Relaxed surfaces of KNaRu2O6 (P4/mmm)

Miller indices refer to the conventional cell with roughly a = 3.8 Å, c = 7.7 Å. A slab's termination, or an adsorbate's site, needn't be the most stable one. Unless it was free, the lattice is the bulk crystal's, which may come from another functional.

A (201) slab (12 K, 12 Na, 72 O and 24 Ru atoms), relaxed in r2SCAN with the first 44 atoms held:
120
Lattice="7.7042 0 0 3.8521 15.8607 0 0 0 26.7703" pbc="T T F"
O 1.926 6.059 11.517
O 5.778 6.059 11.517
K 3.852 13.99 11.517
K 7.704 13.99 11.517
O 1.926 0.043 11.996
O 5.778 0.043 11.996
Ru 5.778 7.942 11.988
Ru 9.63 7.942 11.988
O 3.852 7.973 11.996
O 7.704 7.973 11.996
Na 3.852 1.86 12.451
Na 7.704 1.86 12.451
O 5.778 9.79 12.451
O 9.63 9.79 12.451
O 1.926 3.677 12.906
O 5.778 3.677 12.906
O 3.852 11.608 12.906
Ru 5.778 11.639 12.914
O 7.704 11.608 12.906
Ru 9.63 11.639 12.914
K 3.852 5.591 13.385
K 7.704 5.591 13.385
O 5.778 13.522 13.385
O 9.63 13.522 13.385
O 1.926 7.505 13.864
O 5.778 7.505 13.864
O 3.852 15.436 13.864
Ru 5.778 15.405 13.857
O 7.704 15.436 13.864
Ru 9.63 15.405 13.857
O 1.926 1.392 14.319
O 5.778 1.392 14.319
Na 3.852 9.323 14.319
Na 7.704 9.323 14.319
Ru 1.926 3.241 14.782
O 3.852 3.21 14.774
Ru 5.778 3.241 14.782
O 7.704 3.21 14.774
O 5.778 11.14 14.774
O 9.63 11.14 14.774
O 1.926 5.124 15.254
O 5.778 5.124 15.254
K 3.852 13.054 15.254
K 7.704 13.054 15.254
O 9.338 8.214 7.052
K 3.842 15.387 7.487
O 3.954 8.972 8.166
O 9.928 11.037 8.169
O 5.613 11.151 8.196
O 1.898 1.261 8.297
O 5.806 1.263 8.301
Ru 9.479 9.287 8.376
Ru 5.652 9.38 8.568
O 7.664 9.528 8.66
Na 3.857 2.811 8.777
Na 7.704 2.859 8.953
O 7.733 12.52 9.036
O 3.866 13.048 8.961
O 1.953 4.481 9.158
O 5.752 4.488 9.165
Ru 9.602 12.737 9.183
Ru 5.77 12.761 9.177
K 7.733 6.454 9.34
K 3.834 6.438 9.363
O 9.421 14.554 9.422
O 5.999 14.587 9.467
O 7.703 0.308 9.979
Ru 1.942 0.609 9.969
Ru 5.776 0.616 9.978
O 5.809 8.267 10.009
O 2.064 8.496 9.988
O 3.855 0.811 10.171
O 1.653 2.3 10.76
O 6.058 2.3 10.764
O 5.703 11.929 10.844
O 9.738 11.934 10.848
Na 3.826 10.225 10.877
Na 7.69 10.283 10.894
O 3.853 4.036 11.006
Ru 1.917 4.192 10.957
Ru 5.789 4.204 10.966
O 7.706 4.33 10.997
O 3.85 6.853 15.773
Ru 1.935 6.99 15.813
Ru 5.767 6.979 15.804
O 7.704 7.147 15.765
Na 3.867 0.9 15.876
Na 7.73 0.958 15.893
O 5.67 15.109 15.923
O 9.706 15.114 15.927
O 2.199 8.883 16.011
O 5.499 8.883 16.006
O 7.701 10.372 16.599
O 1.788 2.687 16.782
O 5.747 2.916 16.761
Ru 5.781 10.567 16.793
Ru 9.615 10.574 16.801
O 3.854 10.875 16.791
O 5.988 12.49 17.348
O 9.41 12.457 17.303
K 3.823 4.729 17.431
K 7.722 4.745 17.408
O 1.899 6.702 17.612
O 5.804 6.695 17.605
Ru 5.807 14.307 17.587
Ru 9.639 14.282 17.593
O 7.676 14.524 17.734
Na 3.852 8.324 17.818
O 3.838 13.995 17.809
Na 7.699 8.371 17.994
O 3.892 1.655 18.11
Ru 5.905 1.803 18.202
Ru 2.077 1.896 18.395
O 5.75 9.919 18.469
O 9.658 9.921 18.473
O 5.943 0.032 18.575
O 1.628 0.146 18.602
O 7.603 2.211 18.604
K 3.862 11.657 19.283
O 2.218 2.969 19.718

A (201) slab (12 K, 12 Na, 72 O and 24 Ru atoms), relaxed in r2SCAN with the first 50 atoms held:
120
Lattice="7.7042 0 0 3.8521 15.8607 0 0 0 26.2989" pbc="T T F"
K 3.852 6.527 11.045
K 7.704 6.527 11.045
O 5.778 14.457 11.045
O 9.63 14.457 11.045
Ru 1.926 0.48 11.517
O 3.852 0.511 11.525
Ru 5.778 0.48 11.517
O 7.704 0.511 11.525
O 5.778 8.441 11.525
O 9.63 8.441 11.525
O 1.926 2.328 11.98
O 5.778 2.328 11.98
Na 3.852 10.258 11.98
Na 7.704 10.258 11.98
O 3.852 4.145 12.435
O 7.704 4.145 12.435
Ru 1.926 4.176 12.442
Ru 5.778 4.176 12.442
O 5.778 12.076 12.435
O 9.63 12.076 12.435
O 1.926 6.059 12.914
O 5.778 6.059 12.914
K 3.852 13.99 12.914
K 7.704 13.99 12.914
O 1.926 0.043 13.393
O 5.778 0.043 13.393
Ru 5.778 7.942 13.385
Ru 9.63 7.942 13.385
O 3.852 7.973 13.393
O 7.704 7.973 13.393
Na 3.852 1.86 13.848
Na 7.704 1.86 13.848
O 5.778 9.79 13.848
O 9.63 9.79 13.848
O 1.926 3.677 14.303
O 5.778 3.677 14.303
O 3.852 11.608 14.303
Ru 5.778 11.639 14.311
O 7.704 11.608 14.303
Ru 9.63 11.639 14.311
K 3.852 5.591 14.782
K 7.704 5.591 14.782
O 5.778 13.522 14.782
O 9.63 13.522 14.782
O 1.926 7.505 15.261
O 5.778 7.505 15.261
O 3.852 15.436 15.261
Ru 5.778 15.405 15.254
O 7.704 15.436 15.261
Ru 9.63 15.405 15.254
O 1.926 3.686 7.73
O 5.778 3.686 7.73
O 5.778 9.688 7.929
O 9.63 9.688 7.929
O 3.852 1.833 8.062
O 7.704 1.833 8.062
Ru 1.926 1.925 8.122
Ru 5.778 1.925 8.122
Na 3.852 11.156 8.379
Na 7.704 11.156 8.379
O 3.852 5.358 8.546
O 7.704 5.358 8.546
Ru 1.926 5.32 8.689
Ru 5.778 5.32 8.689
O 5.778 12.867 8.702
O 9.63 12.867 8.702
K 3.852 14.823 8.929
K 7.704 14.823 8.929
O 1.926 7.133 9.114
O 5.778 7.133 9.114
O 1.926 0.779 9.545
O 5.778 0.779 9.545
Ru 5.778 8.972 9.546
Ru 9.63 8.972 9.546
O 3.852 8.967 9.668
O 7.704 8.967 9.668
O 1.926 4.414 10.35
O 5.778 4.414 10.35
O 5.778 10.705 10.34
O 9.63 10.705 10.34
Na 3.852 2.848 10.397
Na 7.704 2.848 10.397
O 3.852 12.587 10.538
Ru 5.778 12.592 10.501
O 7.704 12.587 10.538
Ru 9.63 12.592 10.501
Na 3.852 9.286 15.388
Na 7.704 9.286 15.388
O 1.926 1.434 15.513
O 5.778 1.434 15.513
O 3.852 3.178 16.236
O 7.704 3.178 16.236
Ru 1.926 3.136 16.293
Ru 5.778 3.136 16.293
O 5.778 11.225 16.276
O 9.63 11.225 16.276
O 1.926 5.005 16.876
O 5.778 5.005 16.876
K 3.852 13.113 16.98
K 7.704 13.113 16.98
O 5.778 15.113 17.061
O 9.63 15.113 17.061
Ru 1.926 6.869 17.195
Ru 5.778 6.869 17.195
Na 3.852 0.868 17.352
Na 7.704 0.868 17.352
O 3.852 6.817 17.357
O 7.704 6.817 17.357
O 3.852 10.191 17.606
O 7.704 10.191 17.606
Ru 5.778 10.274 17.835
Ru 9.63 10.274 17.835
O 1.926 2.515 18.018
O 5.778 2.515 18.018
O 5.778 8.513 18.249
O 9.63 8.513 18.249
K 3.852 4.295 18.669
K 7.704 4.295 18.669
O 5.778 11.346 19.167
O 9.63 11.346 19.167

A (001) slab (4 K, 4 Na, 24 O and 8 Ru atoms), relaxed in r2SCAN with the first 20 atoms held:
40
Lattice="5.4477 0 0 0 5.4477 0 0 0 29.0047" pbc="T T F"
Na 0 0 11.626
O 2.724 0 11.626
O 0 2.724 11.626
Na 2.724 2.724 11.626
Ru 2.724 0 13.532
O 1.362 1.362 13.5
O 4.086 1.362 13.5
Ru 0 2.724 13.532
O 1.362 4.086 13.5
O 4.086 4.086 13.5
K 0 0 15.473
O 2.724 0 15.473
O 0 2.724 15.473
K 2.724 2.724 15.473
Ru 2.724 0 17.414
O 1.362 1.362 17.446
O 4.086 1.362 17.446
Ru 0 2.724 17.414
O 1.362 4.086 17.446
O 4.086 4.086 17.446
K 0 0 7.665
K 2.724 2.724 7.665
O 2.724 0 7.796
O 0 2.724 7.796
Ru 2.724 0 9.626
Ru 0 2.724 9.626
O 1.362 1.362 9.721
O 4.086 1.362 9.721
O 1.362 4.086 9.721
O 4.086 4.086 9.721
Na 0 0 19.352
O 2.724 0 19.37
O 0 2.724 19.37
Na 2.724 2.724 19.352
Ru 2.724 0 21.229
Ru 0 2.724 21.229
O 1.362 1.362 21.411
O 4.086 1.362 21.411
O 1.362 4.086 21.411
O 4.086 4.086 21.411

A (100) slab (6 K, 6 Na, 36 O and 12 Ru atoms), relaxed in r2SCAN with the first 20 atoms held:
60
Lattice="7.6929 0 0 0 7.7042 0 0 0 25.1903" pbc="T T F"
O 1.973 0 11.632
O 5.72 0 11.632
O 0 1.926 11.632
Ru 1.941 1.926 11.632
O 3.846 1.926 11.632
Ru 5.752 1.926 11.632
O 1.973 3.852 11.632
O 5.72 3.852 11.632
O 0 5.778 11.632
Ru 1.941 5.778 11.632
O 3.846 5.778 11.632
Ru 5.752 5.778 11.632
K 0 0 13.558
Na 3.846 0 13.558
O 1.973 1.926 13.558
O 5.72 1.926 13.558
K 0 3.852 13.558
Na 3.846 3.852 13.558
O 1.973 5.778 13.558
O 5.72 5.778 13.558
O 3.846 1.926 7.439
O 3.846 5.778 7.439
O 1.93 0 7.582
O 5.763 0 7.582
O 1.93 3.852 7.582
O 5.763 3.852 7.582
O 0 1.926 7.656
O 0 5.778 7.656
Ru 1.948 1.926 7.759
Ru 5.744 1.926 7.759
Ru 1.948 5.778 7.759
Ru 5.744 5.778 7.759
K 0 0 9.634
O 2.105 1.926 9.603
O 5.587 1.926 9.603
K 0 3.852 9.634
O 2.105 5.778 9.603
O 5.587 5.778 9.603
Na 3.846 0 9.778
Na 3.846 3.852 9.778
O 3.846 1.926 15.425
O 3.846 5.778 15.425
O 1.953 0 15.542
O 5.74 0 15.542
O 1.953 3.852 15.542
O 5.74 3.852 15.542
O 0 1.926 15.625
Ru 1.939 1.926 15.634
Ru 5.754 1.926 15.634
O 0 5.778 15.625
Ru 1.939 5.778 15.634
Ru 5.754 5.778 15.634
Na 3.846 0 17.2
Na 3.846 3.852 17.2
O 2.061 1.926 17.449
O 5.632 1.926 17.449
O 2.061 5.778 17.449
O 5.632 5.778 17.449
K 0 0 17.631
K 0 3.852 17.631

A (211) slab (14 K, 14 Na, 84 O and 28 Ru atoms, net moment 3.8 μB), relaxed in r2SCAN with the first 56 atoms held:
140
Lattice="9.4265 0 0 0.0185 14.4072 0 0 0 27.3276" pbc="T T F"
Ru 1.584 2.051 11.566
O 3.971 5.636 11.573
O 8.603 5.689 11.552
Ru 6.307 9.255 11.566
O 8.694 12.84 11.573
O 3.899 12.893 11.552
O 3.139 1.032 11.983
K 7.852 1.032 11.983
K 3.148 8.236 11.983
O 7.862 8.236 11.983
Ru 4.694 0.013 12.399
O 2.397 3.578 12.414
O 7.029 3.632 12.392
Ru 9.417 7.216 12.399
O 2.325 10.835 12.392
O 7.12 10.782 12.414
O 1.574 6.178 12.823
Na 6.287 6.178 12.823
Na 1.583 13.381 12.823
O 6.297 13.381 12.823
O 5.455 1.574 13.233
Ru 3.158 5.139 13.247
O 0.751 8.777 13.233
Ru 7.881 12.343 13.247
O 0.823 1.52 13.254
O 5.546 8.724 13.254
O 4.713 4.12 13.664
K 9.426 4.12 13.664
K 4.722 11.323 13.664
O 9.436 11.323 13.664
Ru 6.268 3.1 14.08
O 3.971 6.666 14.095
O 8.603 6.719 14.073
Ru 1.564 10.304 14.08
O 3.899 13.923 14.073
O 8.694 13.87 14.095
Na 3.139 2.062 14.504
O 7.852 2.062 14.504
O 3.148 9.266 14.504
Na 7.862 9.266 14.504
Ru 0.01 1.023 14.928
O 2.397 4.608 14.935
O 7.029 4.661 14.914
Ru 4.732 8.227 14.928
O 7.12 11.812 14.935
O 2.325 11.865 14.914
O 1.565 0.004 15.345
K 6.278 0.004 15.345
K 1.574 7.208 15.345
O 6.287 7.208 15.345
O 0.823 2.55 15.776
O 5.455 2.604 15.754
Ru 7.842 6.188 15.761
O 0.751 9.807 15.754
O 5.546 9.754 15.776
Ru 3.138 13.392 15.761
O 7.702 9.983 6.857
O 6.6 0.28 7.542
O 1.32 7.924 7.531
K 4.951 9.323 8.049
Na 1.802 11.811 7.953
O 4.722 1.764 8.173
K 0.035 2.111 8.189
O 1.04 13.924 8.334
O 5.701 6.846 8.354
Ru 8.222 10.294 8.432
Ru 3.658 3.045 8.698
O 4.017 4.769 8.747
O 8.426 12.102 8.848
O 0.569 10.045 8.87
O 3.867 11.975 9.029
Ru 6.414 1.019 9.067
O 8.614 4.713 9.061
Ru 1.682 8.383 9.138
O 3.134 7.132 9.387
O 8.127 0.306 9.605
O 6.901 2.715 9.564
Na 7.777 6.987 9.573
O 2.879 9.66 9.625
Na 3.115 14.302 9.623
O 2.294 2.524 9.732
O 7.103 9.649 9.731
Ru 4.813 6.296 9.79
Ru 0.108 13.447 9.823
K 1.562 5.177 10.228
K 6.297 12.382 10.241
O 1.512 12.155 10.305
O 6.243 5.165 10.392
O 5.31 0.487 10.474
O 0.587 7.795 10.49
Ru 7.877 4.161 10.598
Ru 3.219 11.387 10.635
O 5.495 7.745 10.802
O 1.023 0.39 10.851
O 0.015 3.024 11.024
O 4.828 10.361 11.11
Na 4.878 3.312 11.425
Na 0.101 10.484 11.41
Na 4.621 4.96 15.918
Na 9.271 12.131 15.902
O 9.321 5.083 16.217
O 4.707 12.42 16.304
O 3.681 0.646 16.476
O 8.654 7.699 16.526
Ru 1.503 4.056 16.693
Ru 6.272 11.282 16.729
O 4.135 7.649 16.837
O 8.821 0.549 16.853
O 7.906 10.279 16.936
O 3.211 3.289 17.022
K 7.852 3.062 17.086
K 3.161 10.266 17.1
Ru 4.614 1.996 17.504
Ru 9.336 9.147 17.538
O 7.045 5.795 17.596
O 2.428 12.919 17.595
O 6.003 0.73 17.722
Na 1.608 1.141 17.704
O 1.844 5.784 17.702
Na 6.372 8.456 17.755
O 7.248 12.728 17.763
O 1.588 8.311 17.94
Ru 3.041 7.06 18.19
Ru 7.717 0.017 18.26
O 0.855 3.468 18.298
O 5.535 10.731 18.267
O 5.723 3.341 18.479
O 4.153 5.398 18.457
O 0.705 10.674 18.581
Ru 1.064 12.398 18.63
Ru 5.927 5.149 18.895
O 3.683 1.519 18.993
O 8.448 8.597 18.974
K 4.687 13.333 19.139
O 9.426 13.679 19.155
K 9.198 6.12 19.279
Na 2.921 3.632 19.374
O 7.53 0.756 19.786
O 3.403 7.52 19.797
O 6.447 5.46 20.471

A (211) slab (14 K, 14 Na, 84 O and 28 Ru atoms, net moment 1.5 μB), relaxed in r2SCAN with the first 56 atoms held:
140
Lattice="9.4265 0 0 0.0185 14.4072 0 0 0 27.3276" pbc="T T F"
Ru 1.584 2.051 11.566
O 3.971 5.636 11.573
O 8.603 5.689 11.552
Ru 6.307 9.255 11.566
O 8.694 12.84 11.573
O 3.899 12.893 11.552
O 3.139 1.032 11.983
K 7.852 1.032 11.983
K 3.148 8.236 11.983
O 7.862 8.236 11.983
Ru 4.694 0.013 12.399
O 2.397 3.578 12.414
O 7.029 3.632 12.392
Ru 9.417 7.216 12.399
O 2.325 10.835 12.392
O 7.12 10.782 12.414
O 1.574 6.178 12.823
Na 6.287 6.178 12.823
Na 1.583 13.381 12.823
O 6.297 13.381 12.823
O 5.455 1.574 13.233
Ru 3.158 5.139 13.247
O 0.751 8.777 13.233
Ru 7.881 12.343 13.247
O 0.823 1.52 13.254
O 5.546 8.724 13.254
O 4.713 4.12 13.664
K 9.426 4.12 13.664
K 4.722 11.323 13.664
O 9.436 11.323 13.664
Ru 6.268 3.1 14.08
O 3.971 6.666 14.095
O 8.603 6.719 14.073
Ru 1.564 10.304 14.08
O 3.899 13.923 14.073
O 8.694 13.87 14.095
Na 3.139 2.062 14.504
O 7.852 2.062 14.504
O 3.148 9.266 14.504
Na 7.862 9.266 14.504
Ru 0.01 1.023 14.928
O 2.397 4.608 14.935
O 7.029 4.661 14.914
Ru 4.732 8.227 14.928
O 7.12 11.812 14.935
O 2.325 11.865 14.914
O 1.565 0.004 15.345
K 6.278 0.004 15.345
K 1.574 7.208 15.345
O 6.287 7.208 15.345
O 0.823 2.55 15.776
O 5.455 2.604 15.754
Ru 7.842 6.188 15.761
O 0.751 9.807 15.754
O 5.546 9.754 15.776
Ru 3.138 13.392 15.761
O 7.701 9.953 6.853
O 1.449 8.006 7.476
O 6.578 0.21 7.568
Na 1.787 11.791 7.944
K 4.913 9.32 8.023
O 4.745 1.777 8.154
K 0.047 2.116 8.233
O 5.681 6.864 8.349
O 1.028 13.91 8.338
Ru 8.205 10.293 8.428
Ru 3.668 3.046 8.695
O 4.017 4.766 8.732
O 8.422 12.102 8.841
O 0.554 10.042 8.867
O 3.843 11.966 9.028
Ru 6.42 1.015 9.068
O 8.623 4.728 9.057
Ru 1.675 8.411 9.119
O 3.12 7.105 9.427
O 6.946 2.696 9.519
O 8.087 0.26 9.629
Na 7.766 7.014 9.579
Na 3.109 14.286 9.627
O 2.31 2.515 9.731
O 2.898 9.637 9.683
O 7.082 9.665 9.73
Ru 4.796 6.308 9.786
Ru 0.108 13.428 9.825
K 1.561 5.187 10.23
K 6.286 12.372 10.233
O 1.491 12.152 10.305
O 6.251 5.147 10.373
O 5.308 0.487 10.454
O 0.565 7.825 10.489
Ru 7.878 4.188 10.593
Ru 3.213 11.372 10.641
O 1.005 0.404 10.833
O 5.507 7.733 10.811
O 0.025 3.031 11.022
O 4.826 10.371 11.122
Na 4.872 3.331 11.431
Na 0.093 10.442 11.408
Na 4.629 5.001 15.919
Na 9.277 12.112 15.897
O 9.323 5.073 16.206
O 4.698 12.413 16.305
O 3.699 0.632 16.494
O 8.642 7.71 16.516
Ru 1.509 4.071 16.686
Ru 6.271 11.256 16.734
O 4.158 7.618 16.838
O 8.823 0.549 16.873
O 3.231 3.291 17.023
O 7.898 10.297 16.955
K 7.863 3.071 17.095
K 3.162 10.256 17.098
Ru 4.614 2.015 17.503
Ru 9.353 9.135 17.542
O 1.824 5.806 17.645
O 7.067 5.779 17.598
O 2.413 12.928 17.596
O 6.044 0.776 17.698
Na 1.614 1.157 17.7
Na 6.383 8.429 17.749
O 7.203 12.747 17.808
O 1.602 8.338 17.901
Ru 3.047 7.032 18.209
Ru 7.71 0.021 18.259
O 0.88 3.477 18.3
O 5.526 10.715 18.27
O 5.727 3.341 18.486
O 4.169 5.402 18.46
O 0.705 10.677 18.595
Ru 1.054 12.398 18.633
Ru 5.944 5.15 18.899
O 3.695 1.533 18.99
O 8.468 8.579 18.978
K 4.675 13.327 19.094
O 9.404 13.666 19.174
K 9.236 6.123 19.305
Na 2.936 3.652 19.383
O 7.552 0.826 19.759
O 3.274 7.437 19.851
O 6.448 5.49 20.475
